Relaxed crystal structures

Sn3NbTe5 (Cmcm), relaxed in r2SCAN+rVV10:
{"group": "Cmcm", "cell": {"a": 17.999, "b": 10.094, "c": 6.061}, "sites": [["Sn", "4c", 0, 0.3609, 0.25], ["Sn", "8g", 0.1666, 0.8213, 0.25], ["Nb", "4a", 0, 0, 0], ["Te", "4c", 0, 0.7464, 0.25], ["Te", "8g", 0.1167, 0.1387, 0.25], ["Te", "8g", 0.1736, 0.5111, 0.25]]}

Sn3NbTe5 (P-1), relaxed in r2SCAN+rVV10:
{"group": "P-1", "cell": {"a": 6.344, "b": 9.899, "c": 22.861, "alpha": 88.44, "beta": 87.72, "gamma": 71.74}, "sites": [["Sn", "1a", 0, 0, 0], ["Sn", "2i", 0.0011, 0.9808, 0.273], ["Sn", "2i", 0.1532, 0.6584, 0.1421], ["Sn", "2i", 0.1752, 0.6672, 0.8586], ["Sn", "2i", 0.2962, 0.3614, 0.6968], ["Sn", "2i", 0.3337, 0.3128, 0.2736], ["Sn", "2i", 0.3341, 0.3351, 0.9927], ["Sn", "2i", 0.4929, 0.9927, 0.1396], ["Nb", "1b", 0, 0, 0.5], ["Nb", "2i", 0.1975, 0.6489, 0.5015], ["Nb", "2i", 0.417, 0.1659, 0.4993], ["Te", "1d", 0.5, 0, 0], ["Te", "2i", 0.018, 0.0032, 0.8598], ["Te", "2i", 0.0884, 0.1954, 0.4164], ["Te", "2i", 0.1327, 0.405, 0.5652], ["Te", "2i", 0.1487, 0.6547, 0.2734], ["Te", "2i", 0.1652, 0.6671, 1], ["Te", "2i", 0.1952, 0.6737, 0.7267], ["Te", "2i", 0.2808, 0.8154, 0.4153], ["Te", "2i", 0.3087, 0.9985, 0.586], ["Te", "2i", 0.319, 0.328, 0.1414], ["Te", "2i", 0.3532, 0.3368, 0.8588], ["Te", "2i", 0.4571, 0.4063, 0.4269], ["Te", "2i", 0.4714, 0.9856, 0.2693]]}

Sn3NbTe5 (Amm2), relaxed in r2SCAN+rVV10:
{"group": "Amm2", "cell": {"a": 22.889, "b": 18.838, "c": 6.356}, "sites": [["Nb", "2a", 0, 0, 0], ["Nb", "4d", 0, 0.1994, 0.0116], ["Nb", "4d", 0, 0.3996, 0.0072], ["Te", "4c", 0.0785, 0, 0.3368], ["Te", "8f", 0.0793, 0.2009, 0.3483], ["Te", "8f", 0.0796, 0.3994, 0.3411], ["Sn", "2b", 0.5, 0, 0.1418], ["Sn", "4e", 0.5, 0.3335, 0.1417], ["Te", "2b", 0.5, 0.5, 0.1168], ["Te", "4e", 0.5, 0.1667, 0.1156], ["Te", "4c", 0.359, 0, 0.1198], ["Te", "8f", 0.3589, 0.3333, 0.1179], ["Sn", "4c", 0.359, 0.5, 0.1313], ["Sn", "8f", 0.3594, 0.1664, 0.1297], ["Sn", "4c", 0.2237, 0, 0.1588], ["Sn", "8f", 0.2245, 0.3335, 0.1532], ["Te", "4c", 0.2289, 0.5, 0.1266], ["Te", "8f", 0.2297, 0.1665, 0.1209]]}

Sn3NbTe5 (P3), relaxed in r2SCAN+rVV10:
{"group": "P3", "cell": {"a": 7.474, "c": 23.495}, "sites": [["Nb", "1c", "2/3", "1/3", 0], ["Nb", "3d", 0.155, 0.3144, 0.0005], ["Te", "1a", 0, 0, 0.0788], ["Te", "3d", 0.5019, -0.0002, 0.0765], ["Te", "1a", 0, 0, 0.9191], ["Te", "3d", 0.5011, -0.0024, 0.9263], ["Sn", "1a", 0, 0, 0.2133], ["Sn", "1b", "1/3", "2/3", 0.1986], ["Sn", "1c", "2/3", "1/3", 0.1924], ["Te", "3d", 0.3485, 0.002, 0.2728], ["Sn", "3d", 0.6681, -0.0004, 0.3711], ["Te", "1a", 0, 0, 0.4427], ["Te", "1b", "1/3", "2/3", 0.4406], ["Te", "1c", "2/3", "1/3", 0.4406], ["Sn", "3d", 0.3325, 0.0001, 0.5401], ["Te", "3d", 0.6667, 0.0001, 0.6096], ["Sn", "1a", 0, 0, 0.7095], ["Sn", "1b", "1/3", "2/3", 0.7121], ["Sn", "1c", "2/3", "1/3", 0.7122], ["Te", "3d", 0.3283, 0, 0.7784]]}

Sn3NbTe5 (P3), relaxed in r2SCAN+rVV10:
{"group": "P3", "cell": {"a": 7.52, "c": 45.647}, "sites": [["Nb", "1c", "2/3", "1/3", 0], ["Nb", "3d", 0.152, 0.312, -0.0001], ["Te", "1a", 0, 0, 0.0417], ["Te", "3d", 0.5045, -0.0027, 0.0384], ["Te", "1a", 0, 0, 0.9586], ["Te", "3d", 0.5016, -0.0017, 0.962], ["Sn", "3d", 0.3085, -0.0051, 0.0995], ["Te", "1a", 0, 0, 0.1447], ["Te", "1b", "1/3", "2/3", 0.1336], ["Te", "1c", "2/3", "1/3", 0.1306], ["Sn", "3d", 0.6706, 0.0003, 0.187], ["Te", "3d", 0.3285, -0.0015, 0.224], ["Sn", "1a", 0, 0, 0.2711], ["Sn", "1b", "1/3", "2/3", 0.2722], ["Sn", "1c", "2/3", "1/3", 0.2724], ["Te", "3d", 0.6669, 0.0001, 0.3086], ["Sn", "3d", 0.3333, -0.0001, 0.3566], ["Te", "1a", 0, 0, 0.3931], ["Te", "1b", "1/3", "2/3", 0.3932], ["Te", "1c", "2/3", "1/3", 0.3931], ["Sn", "3d", 0.6666, 0, 0.4415], ["Te", "3d", 0.3333, 0, 0.4779], ["Sn", "1a", 0, 0, 0.5269], ["Sn", "1b", "1/3", "2/3", 0.5269], ["Sn", "1c", "2/3", "1/3", 0.5269], ["Te", "3d", 0.6666, 0, 0.563], ["Sn", "3d", 0.3333, 0, 0.613], ["Te", "1a", 0, 0, 0.6486], ["Te", "1b", "1/3", "2/3", 0.6486], ["Te", "1c", "2/3", "1/3", 0.6486], ["Sn", "3d", 0.6669, 0.0003, 0.7001], ["Te", "3d", 0.3334, -0.0015, 0.7344], ["Nb", "1c", "2/3", "1/3", 0.8513], ["Nb", "3d", 0.1655, 0.3342, 0.8514], ["Te", "1b", "1/3", "2/3", 0.8114], ["Te", "3d", 0.8362, 0.6669, 0.8119], ["Te", "1b", "1/3", "2/3", 0.8908], ["Te", "3d", 0.8342, 0.6661, 0.8907]]}

Sn3NbTe5 (I-4), relaxed in r2SCAN+rVV10:
{"group": "I-4", "cell": {"a": 13.476, "c": 12.137}, "sites": [["Nb", "8g", 0.1169, 0.0416, 0.0928], ["Sn", "8g", 0.4327, 0.1455, 0.1314], ["Sn", "8g", 0.0604, 0.3638, 0.1254], ["Sn", "8g", 0.3555, 0.4369, 0.1033], ["Te", "8g", 0.0525, 0.8484, 0.1294], ["Te", "8g", 0.3193, 0.9537, 0.1193], ["Te", "8g", 0.2329, 0.2262, 0.1105], ["Te", "8g", 0.5597, 0.3544, 0.1498], ["Te", "8g", 0.1554, 0.5575, 0.1212]]}

Sn3NbTe5 (P1), relaxed in r2SCAN+rVV10:
{"group": "P1", "cell": {"a": 6.353, "b": 9.949, "c": 23.148, "alpha": 82.06, "beta": 89.98, "gamma": 71.21}, "sites": [["Nb", "1a", 0, 0, 0], ["Nb", "1a", 0.7969, 0.4014, -0.0001], ["Nb", "1a", 0.5962, 0.8007, 0.0005], ["Nb", "1a", 0.1981, 0.5986, 0.0002], ["Nb", "1a", 0.3963, 0.1997, -0.0005], ["Te", "1a", 0.3474, -0.0265, 0.0798], ["Te", "1a", 0.1492, 0.3697, 0.0792], ["Te", "1a", 0.9453, 0.772, 0.0794], ["Te", "1a", 0.5452, 0.5712, 0.0797], ["Te", "1a", 0.7492, 0.1728, 0.0782], ["Te", "1a", 0.3204, 0.027, 0.9202], ["Te", "1a", 0.1162, 0.4294, 0.9203], ["Te", "1a", 0.9219, 0.8275, 0.9218], ["Te", "1a", 0.5189, 0.6307, 0.921], ["Te", "1a", 0.7166, 0.2286, 0.9207], ["Sn", "1a", 0.0969, 0.1059, 0.2246], ["Sn", "1a", 0.77, 0.772, 0.2239], ["Sn", "1a", 0.4339, 0.44, 0.2241], ["Te", "1a", 0.5668, 0.1011, 0.2296], ["Te", "1a", 0.9042, 0.4355, 0.2291], ["Te", "1a", 0.2402, 0.768, 0.229], ["Te", "1a", 0.0879, 0.0547, 0.3588], ["Te", "1a", 0.7571, 0.7213, 0.3593], ["Te", "1a", 0.4228, 0.3882, 0.359], ["Sn", "1a", 0.5979, 0.056, 0.3591], ["Sn", "1a", 0.9325, 0.3898, 0.359], ["Sn", "1a", 0.2672, 0.7222, 0.359], ["Sn", "1a", 0.1349, 0.0078, 0.5], ["Sn", "1a", 0.8017, 0.6743, 0.4996], ["Sn", "1a", 0.4683, 0.341, 0.5004], ["Te", "1a", 0.6115, 0.0039, 0.5], ["Te", "1a", 0.9462, 0.3372, 0.5], ["Te", "1a", 0.2793, 0.6707, 0.5], ["Te", "1a", 0.1385, -0.0463, 0.6412], ["Te", "1a", 0.8064, 0.6204, 0.6409], ["Te", "1a", 0.4742, 0.2873, 0.6408], ["Sn", "1a", 0.6483, -0.0444, 0.6408], ["Sn", "1a", 0.984, 0.2888, 0.641], ["Sn", "1a", 0.3165, 0.6213, 0.641], ["Sn", "1a", 0.1955, -0.0905, 0.7755], ["Sn", "1a", 0.8648, 0.5754, 0.7754], ["Sn", "1a", 0.5354, 0.2428, 0.7765], ["Te", "1a", 0.6636, -0.092, 0.7704], ["Te", "1a", 1.004, 0.2414, 0.7711], ["Te", "1a", 0.3344, 0.5738, 0.771]]}

Sn3NbTe5 (P312), relaxed in r2SCAN+rVV10:
{"group": "P312", "cell": {"a": 7.389, "c": 24.403}, "sites": [["Nb", "1e", "2/3", "1/3", 0], ["Nb", "3j", 0.1555, 0.8445, 0], ["Te", "2g", 0, 0, 0.0793], ["Te", "6l", 0.5016, -0.0028, 0.0721], ["Sn", "6l", 0.3082, -0.0043, 0.1959], ["Te", "2g", 0, 0, 0.275], ["Te", "2h", "1/3", "2/3", 0.2595], ["Te", "2i", "2/3", "1/3", 0.2559], ["Sn", "6l", 0.6663, 0.0003, 0.3676], ["Te", "6l", 0.33, -0.0006, 0.4334]]}

Sn3NbTe5 (P1), relaxed in r2SCAN+rVV10:
{"group": "P1", "cell": {"a": 7.5, "b": 7.5, "c": 23.142, "alpha": 96.19, "beta": 86.89, "gamma": 119.99}, "sites": [["Nb", "1a", 0.6667, 0.3333, 0], ["Nb", "1a", 0.1525, 0.3055, 0.0011], ["Nb", "1a", 0.695, 0.8478, 0.0012], ["Nb", "1a", 0.1525, 0.8476, 0.0012], ["Te", "1a", -0.0002, 0.0286, 0.0863], ["Te", "1a", 0.5006, 0.024, 0.0761], ["Te", "1a", 0.0009, 0.527, 0.0761], ["Te", "1a", 0.4979, 0.5244, 0.076], ["Te", "1a", 0.0001, 0.972, 0.9162], ["Te", "1a", 0.496, 0.9696, 0.9249], ["Te", "1a", 0.0053, 0.4762, 0.9249], ["Te", "1a", 0.4989, 0.479, 0.9249], ["Sn", "1a", 0.3331, 0.7293, 0.1898], ["Sn", "1a", 0.6666, 0.3955, 0.1869], ["Te", "1a", 0.3254, 0.0834, 0.2571], ["Te", "1a", 0.0013, 0.4113, 0.2569], ["Te", "1a", 0.6733, 0.7608, 0.2568], ["Sn", "1a", 0.6586, 0.1135, 0.3431], ["Sn", "1a", -0.0001, 0.7732, 0.3434], ["Sn", "1a", 0.3401, 0.4547, 0.3434], ["Te", "1a", -0.0001, 0.1396, 0.4203], ["Te", "1a", 0.3329, 0.8059, 0.4201], ["Te", "1a", 0.6661, 0.4731, 0.4211], ["Sn", "1a", 0.3257, 0.17, 0.5098], ["Sn", "1a", 0.0013, 0.5007, 0.51], ["Sn", "1a", 0.6707, 0.837, 0.5099], ["Te", "1a", 0.6653, 0.1946, 0.5856], ["Te", "1a", -0.0007, 0.8601, 0.5851], ["Te", "1a", 0.3337, 0.5284, 0.5843], ["Sn", "1a", -0.0083, 0.2253, 0.6772], ["Sn", "1a", 0.3405, 0.8999, 0.6781], ["Sn", "1a", 0.666, 0.5507, 0.6779], ["Te", "1a", 0.3264, 0.2477, 0.7509], ["Te", "1a", 0.0036, 0.5892, 0.7508], ["Te", "1a", 0.6684, 0.9121, 0.7507], ["Sn", "1a", 0.666, 0.2749, 0.8264]]}

Sn3NbTe5 (P1), relaxed in r2SCAN+rVV10:
{"group": "P1", "cell": {"a": 7.532, "b": 7.533, "c": 44.937, "alpha": 86.81, "beta": 91.6, "gamma": 120}, "sites": [["Nb", "1a", 0.6667, 0.3333, 0], ["Nb", "1a", 0.1532, 0.3081, 0.0014], ["Nb", "1a", 0.6911, 0.8441, 0.0014], ["Nb", "1a", 0.1548, 0.8458, 0.0014], ["Te", "1a", -0.0002, 0.985, 0.0449], ["Te", "1a", 0.5017, 0.9863, 0.0399], ["Te", "1a", 0.0003, 0.4889, 0.0399], ["Te", "1a", 0.4976, 0.4847, 0.0399], ["Te", "1a", -0.0002, 0.0135, 0.9592], ["Te", "1a", 0.4985, 0.0089, 0.9625], ["Te", "1a", 0.0035, 0.5146, 0.9625], ["Te", "1a", 0.4976, 0.5136, 0.9625], ["Sn", "1a", 0.3334, 0.6346, 0.0966], ["Sn", "1a", 0.6666, 0.3018, 0.0945], ["Te", "1a", 0.3262, 0.9537, 0.132], ["Te", "1a", 0.0026, 0.2848, 0.132], ["Te", "1a", 0.6715, 0.6299, 0.132], ["Sn", "1a", 0.6574, 0.941, 0.1747], ["Sn", "1a", 0.0011, 0.6002, 0.1747], ["Sn", "1a", 0.342, 0.2848, 0.1747], ["Te", "1a", 0.0002, 0.9284, 0.2156], ["Te", "1a", 0.3336, 0.5953, 0.2152], ["Te", "1a", 0.6669, 0.2617, 0.2158], ["Sn", "1a", 0.329, 0.9155, 0.2592], ["Sn", "1a", -0.0012, 0.2414, 0.2591], ["Sn", "1a", 0.673, 0.5854, 0.2591], ["Te", "1a", 0.6664, 0.9007, 0.2992], ["Te", "1a", 0.0004, 0.5667, 0.2992], ["Te", "1a", 0.3343, 0.2349, 0.2992], ["Sn", "1a", 0.0005, 0.8863, 0.3434], ["Sn", "1a", 0.3337, 0.5526, 0.3441], ["Sn", "1a", 0.6671, 0.2194, 0.3439], ["Te", "1a", 0.3337, 0.8732, 0.3831], ["Te", "1a", 0.0003, 0.2059, 0.3831], ["Te", "1a", 0.6675, 0.5398, 0.3832], ["Sn", "1a", 0.6672, 0.8579, 0.4288], ["Sn", "1a", 0.0004, 0.5246, 0.4288], ["Sn", "1a", 0.3337, 0.1911, 0.4288], ["Te", "1a", 0.0002, 0.8447, 0.4675], ["Te", "1a", 0.3341, 0.5118, 0.4674], ["Te", "1a", 0.6671, 0.1785, 0.4674], ["Sn", "1a", 0.3337, 0.8296, 0.5141], ["Sn", "1a", 0.0004, 0.1628, 0.5141], ["Sn", "1a", 0.6671, 0.4963, 0.5141], ["Te", "1a", 0.6673, 0.8172, 0.5521], ["Te", "1a", 0.0006, 0.4835, 0.5521], ["Te", "1a", 0.3336, 0.1501, 0.5521], ["Sn", "1a", 0.0029, 0.8033, 0.6], ["Sn", "1a", 0.3318, 0.4679, 0.6], ["Sn", "1a", 0.6671, 0.1322, 0.6], ["Te", "1a", 0.334, 0.7887, 0.6374], ["Te", "1a", 0.0007, 0.1222, 0.637], ["Te", "1a", 0.6674, 0.4554, 0.6375], ["Sn", "1a", 0.6678, 0.7655, 0.6863], ["Sn", "1a", -0.0067, 0.439, 0.6863], ["Sn", "1a", 0.3414, 0.1135, 0.6863], ["Te", "1a", 0.0068, 0.7644, 0.723], ["Te", "1a", 0.3305, 0.4291, 0.723], ["Te", "1a", 0.6655, 0.088, 0.723], ["Sn", "1a", 0.6677, 0.4138, 0.7635], ["Nb", "1a", 0.6675, 0.3841, 0.8522], ["Nb", "1a", 0.1819, 0.411, 0.8512], ["Nb", "1a", 0.6411, 0.8721, 0.8512], ["Nb", "1a", 0.1802, 0.8704, 0.8512], ["Te", "1a", 0.3342, 0.7322, 0.8076], ["Te", "1a", 0.8333, 0.7329, 0.8125], ["Te", "1a", 0.332, 0.2273, 0.8125], ["Te", "1a", 0.8375, 0.2316, 0.8125], ["Te", "1a", 0.3343, 0.7036, 0.8935], ["Te", "1a", 0.8356, 0.7084, 0.8899], ["Te", "1a", 0.3307, 0.2026, 0.8899], ["Te", "1a", 0.8365, 0.2035, 0.8899]]}

Sn3NbTe5 (P1), relaxed in r2SCAN+rVV10:
{"group": "P1", "cell": {"a": 7.385, "b": 7.596, "c": 23.065, "alpha": 94.57, "beta": 86.26, "gamma": 119.05}, "sites": [["Nb", "1a", 0.69, 0.373, 0.003], ["Nb", "1a", 0.1906, 0.3669, 0.0016], ["Nb", "1a", 0.6208, 0.7401, 0.9974], ["Nb", "1a", 0.1287, 0.7424, 0.9968], ["Te", "1a", -0.0124, -0.0086, 0.0631], ["Te", "1a", 0.4879, -0.0089, 0.0648], ["Te", "1a", -0.0185, 0.4854, 0.0869], ["Te", "1a", 0.4762, 0.482, 0.0882], ["Te", "1a", 0.3336, 0.6221, 0.9099], ["Te", "1a", 0.8362, 0.6313, 0.9103], ["Te", "1a", 0.3285, 0.1149, 0.9364], ["Te", "1a", 0.8267, 0.1157, 0.9375], ["Sn", "1a", 0.3552, 0.76, 0.1894], ["Sn", "1a", 0.6829, 0.4185, 0.1997], ["Te", "1a", 0.3333, 0.0917, 0.2614], ["Te", "1a", 0.0225, 0.4344, 0.2639], ["Te", "1a", 0.6922, 0.7793, 0.2583], ["Sn", "1a", 0.6752, 0.1203, 0.3476], ["Sn", "1a", 0.013, 0.7772, 0.349], ["Sn", "1a", 0.3544, 0.4621, 0.3493], ["Te", "1a", 0.0108, 0.135, 0.4239], ["Te", "1a", 0.3412, 0.7996, 0.4246], ["Te", "1a", 0.6753, 0.465, 0.4252], ["Sn", "1a", 0.3336, 0.1522, 0.5155], ["Sn", "1a", 0.0087, 0.4825, 0.5148], ["Sn", "1a", 0.6778, 0.8208, 0.5154], ["Te", "1a", 0.6678, 0.1654, 0.5895], ["Te", "1a", 0.0018, 0.83, 0.5886], ["Te", "1a", 0.3368, 0.5003, 0.5889], ["Sn", "1a", 0.9928, 0.1818, 0.6818], ["Sn", "1a", 0.3381, 0.8592, 0.6845], ["Sn", "1a", 0.6616, 0.5098, 0.6846], ["Te", "1a", 0.318, 0.1986, 0.7559], ["Te", "1a", -0.0006, 0.5293, 0.7536], ["Te", "1a", 0.6629, 0.8637, 0.7556], ["Sn", "1a", 0.6562, 0.216, 0.8381]]}

Sn3NbTe5 (Cm), relaxed in r2SCAN+rVV10:
{"group": "Cm", "cell": {"a": 6.444, "b": 51.688, "c": 6.695, "beta": 92.18}, "sites": [["Sn", "4b", 0, 0.1016, 0], ["Sn", "4b", -0.0017, 0.3386, 0.9969], ["Sn", "4b", -0.002, 0.1611, 0.4973], ["Sn", "4b", 0.0005, 0.3984, 0.4985], ["Sn", "4b", 0.3283, 0.2804, 0.1505], ["Sn", "4b", 0.3291, 0.2196, 0.6505], ["Nb", "2a", 0.0805, 0, 0.2733], ["Nb", "2a", 0.0774, 0, 0.7682], ["Nb", "2a", 0.6055, 0, 1.0043], ["Nb", "2a", 0.6277, 0, 0.5132], ["Te", "4b", 0.0254, 0.3948, 0.9496], ["Te", "4b", 0.0293, 0.1049, 0.4507], ["Te", "4b", 0.0295, 0.1577, 0.9474], ["Te", "4b", 0.0296, 0.3422, 0.447], ["Te", "4b", 0.2741, 0.4621, 0.2626], ["Te", "4b", 0.274, 0.0358, 1.023], ["Te", "4b", 0.2765, 0.4614, 0.7663], ["Te", "4b", 0.2836, 0.0353, 0.5232], ["Te", "4b", 0.2958, 0.2242, 0.2026], ["Te", "4b", 0.2966, 0.2759, 0.7024]]}
